Relaxed structures from a DFT study of these cases:
- tricarbonyl(trimethylenemethane)ruthenium adsorbed on bare C54-TiSi2(001)
- the reaction Ru(tmm)(CO)3 → Ru(CO)3* + tmm* (Ru(tmm)(CO)3 = tricarbonyl(trimethylenemethane)ruthenium) on bare C54-TiSi2(001)
- the reaction Ru(tmm)(CO)3 → Ru(tmm)(CO)2* + CO* (with further changes of bonds; Ru(tmm)(CO)3 = tricarbonyl(trimethylenemethane)ruthenium) on bare C54-TiSi2(001)

They can include metastable forms and reference structures, such as a clean host or a free molecule. Learned potentials proposed many of the starting structures, and made any amorphous part.

A slab (C7H6O3RuSi64Ti32), relaxed in r2SCAN+rVV10 with the first 48 atoms held:
113
Lattice="12.5473 0 0 -1.763 12.492 0 0 0 27.5" pbc="T T F"
Si 4.962 0.254 6
Ti 2.242 0.781 6
Si 12.07 1.307 6
Si 9.447 1.816 6
Ti 6.727 2.342 6
Si 4.008 2.869 6
Si 1.384 3.377 6
Ti 11.212 3.904 6
Si 8.493 4.43 6
Si 5.869 4.939 6
Ti 3.15 5.465 6
Si 0.43 5.992 6
Si 10.354 6.5 6
Ti 7.634 7.027 6
Si 4.915 7.553 6
Si 2.292 8.062 6
Ti -0.428 8.588 6
Si 9.4 9.115 6
Si 6.776 9.623 6
Ti 4.057 10.15 6
Si 1.338 10.676 6
Si -1.286 11.184 6
Ti 8.542 11.711 6
Si 5.822 12.238 6
Ti 0 0 8.127
Si 9.828 0.527 8.127
Si 7.204 1.035 8.127
Ti 4.485 1.562 8.127
Si 1.765 2.088 8.127
Si 11.689 2.596 8.127
Ti 8.97 3.123 8.127
Si 6.25 3.65 8.127
Si 3.627 4.158 8.127
Ti 0.907 4.684 8.127
Si 10.735 5.211 8.127
Si 8.112 5.719 8.127
Ti 5.392 6.246 8.127
Si 2.673 6.773 8.127
Si 0.049 7.281 8.127
Ti 9.877 7.808 8.127
Si 7.158 8.334 8.127
Si 4.534 8.842 8.127
Ti 1.814 9.369 8.127
Si -0.905 9.896 8.127
Si 9.019 10.404 8.127
Ti 6.299 10.93 8.127
Si 3.58 11.457 8.127
Si 0.956 11.965 8.127
Si 9.898 4.184 10.242
Si 1.82 5.737 10.234
Ti -0.877 6.241 10.238
Si 6.318 7.267 10.249
Si 0.903 8.312 10.247
Si 9.87 11.433 10.238
Si 3.591 0.505 10.273
Si 0.887 1.059 10.259
Ti 10.756 1.569 10.303
Si 8.048 2.085 10.256
Si 5.405 2.555 10.328
Ti 2.683 3.141 10.273
Si -0.034 3.691 10.305
Ti 7.187 4.691 10.286
Si 4.479 5.196 10.259
Si 8.95 6.773 10.257
Ti 3.615 7.801 10.302
Si 10.818 8.783 10.273
Ti 8.085 9.373 10.349
Si 5.354 9.925 10.255
Si 2.714 10.426 10.29
Ti 0.002 10.917 10.305
Si 7.248 11.967 10.299
Ti 4.522 12.482 10.412
Si 11.226 0.038 12.327
Si 2.999 1.716 12.261
Si 10.293 3.04 12.327
Si 7.693 3.286 12.329
Si 2.179 4.569 12.284
Ti 5.791 8.582 12.288
Si 0.579 9.454 12.343
Ti 10.426 10.116 12.345
Si -0.56 12.377 12.343
Ti 4.893 3.89 12.434
Si -0.438 5.035 12.435
Ti 9.402 5.465 12.4
Si 6.664 6.108 12.392
Si 4.14 6.353 12.372
Ti 1.409 7.019 12.391
Si 11.267 7.474 12.43
Si 8.679 7.95 12.354
Si 3.136 9.278 12.374
Ti 8.64 0.864 12.469
Si 5.893 1.42 12.503
Ti 0.408 2.382 12.468
Ti 2.148 11.723 12.495
Si 7.575 10.696 12.564
Si 5.049 11.096 12.645
Ru 4.192 1.734 14.311
O 1.242 2.438 14.637
C 7.652 10.656 14.56
C 5.278 11.443 14.595
C 2.414 2.256 14.655
C 6.708 11.775 14.752
C 2.332 12.422 14.832
C 8.889 0.596 14.862
H 8.653 10.865 14.938
O 2.134 11.257 14.855
H 4.646 12.253 14.95
H 7.281 9.714 14.97
H 9.922 0.818 15.099
H 8.158 1.365 15.099
H 5.008 10.512 15.102
C 5.43 2.881 15.247
O 6.185 3.552 15.805

A slab (C7H6O3RuSi64Ti32), relaxed in r2SCAN+rVV10 with the first 48 atoms held:
113
Lattice="12.5473 0 0 -1.763 12.492 0 0 0 27.5" pbc="T T F"
Si 4.962 0.254 6
Ti 2.242 0.781 6
Si 12.07 1.307 6
Si 9.447 1.816 6
Ti 6.727 2.342 6
Si 4.008 2.869 6
Si 1.384 3.377 6
Ti 11.212 3.904 6
Si 8.493 4.43 6
Si 5.869 4.939 6
Ti 3.15 5.465 6
Si 0.43 5.992 6
Si 10.354 6.5 6
Ti 7.634 7.027 6
Si 4.915 7.553 6
Si 2.292 8.062 6
Ti -0.428 8.588 6
Si 9.4 9.115 6
Si 6.776 9.623 6
Ti 4.057 10.15 6
Si 1.338 10.676 6
Si -1.286 11.184 6
Ti 8.542 11.711 6
Si 5.822 12.238 6
Ti 0 0 8.127
Si 9.828 0.527 8.127
Si 7.204 1.035 8.127
Ti 4.485 1.562 8.127
Si 1.765 2.088 8.127
Si 11.689 2.596 8.127
Ti 8.97 3.123 8.127
Si 6.25 3.65 8.127
Si 3.627 4.158 8.127
Ti 0.907 4.684 8.127
Si 10.735 5.211 8.127
Si 8.112 5.719 8.127
Ti 5.392 6.246 8.127
Si 2.673 6.773 8.127
Si 0.049 7.281 8.127
Ti 9.877 7.808 8.127
Si 7.158 8.334 8.127
Si 4.534 8.842 8.127
Ti 1.815 9.369 8.127
Si -0.905 9.896 8.127
Si 9.019 10.404 8.127
Ti 6.299 10.931 8.127
Si 3.58 11.457 8.127
Si 0.956 11.965 8.127
Si 8.036 2.107 10.246
Ti -0.878 6.253 10.219
Si 8.975 6.734 10.239
Si 5.373 9.899 10.247
Si 7.222 11.974 10.236
Ti 6.289 0.004 10.321
Si 3.556 0.557 10.291
Si 0.908 1.064 10.341
Ti 10.75 1.549 10.308
Si 5.406 2.614 10.251
Ti 2.686 3.129 10.319
Si -0.04 3.684 10.31
Si 9.912 4.139 10.267
Ti 7.17 4.685 10.296
Si 4.453 5.208 10.25
Si 1.843 5.707 10.284
Si 6.332 7.263 10.255
Ti 3.615 7.818 10.308
Si 0.89 8.328 10.256
Si 10.798 8.832 10.318
Ti 8.089 9.358 10.338
Si 2.755 10.407 10.261
Ti 0.034 10.906 10.256
Si 9.874 11.466 10.364
Si 8.598 7.848 12.325
Ti 5.853 8.577 12.347
Si 0.492 9.487 12.34
Si 7.604 10.878 12.341
Si -0.51 12.106 12.319
Ti 8.445 0.78 12.35
Si 5.738 1.482 12.352
Si 10.228 2.9 12.374
Si 7.685 3.28 12.37
Ti 4.961 3.933 12.388
Si 2.117 4.521 12.431
Si -0.463 5.072 12.414
Ti 9.415 5.429 12.402
Si 6.656 6.094 12.389
Si 4.106 6.383 12.358
Ti 1.389 7.048 12.401
Si 11.209 7.472 12.401
Si 3.066 9.238 12.383
Si 5.049 11.031 12.361
Si 3.238 1.913 12.49
Ti 2.222 11.745 12.489
Si 11.167 0.248 12.585
Ti 0.302 2.429 12.551
Ti 10.301 10.117 12.597
C 2.471 0.494 13.552
O 1.68 12.273 14.223
Ru 0.334 0.174 14.341
C 11.967 3.164 14.291
C 9.947 9.687 14.734
H 10.58 8.823 14.943
H 8.905 9.431 14.933
O 11.508 3.582 15.269
H 8.481 11.904 15.382
H -0.06 10.385 15.474
C 10.376 10.867 15.478
C 0.902 1.436 15.635
C 9.511 11.981 15.719
C -0.802 11.108 15.794
O 1.376 2.127 16.421
H 11.402 0.061 16.63
H -0.559 11.63 16.711
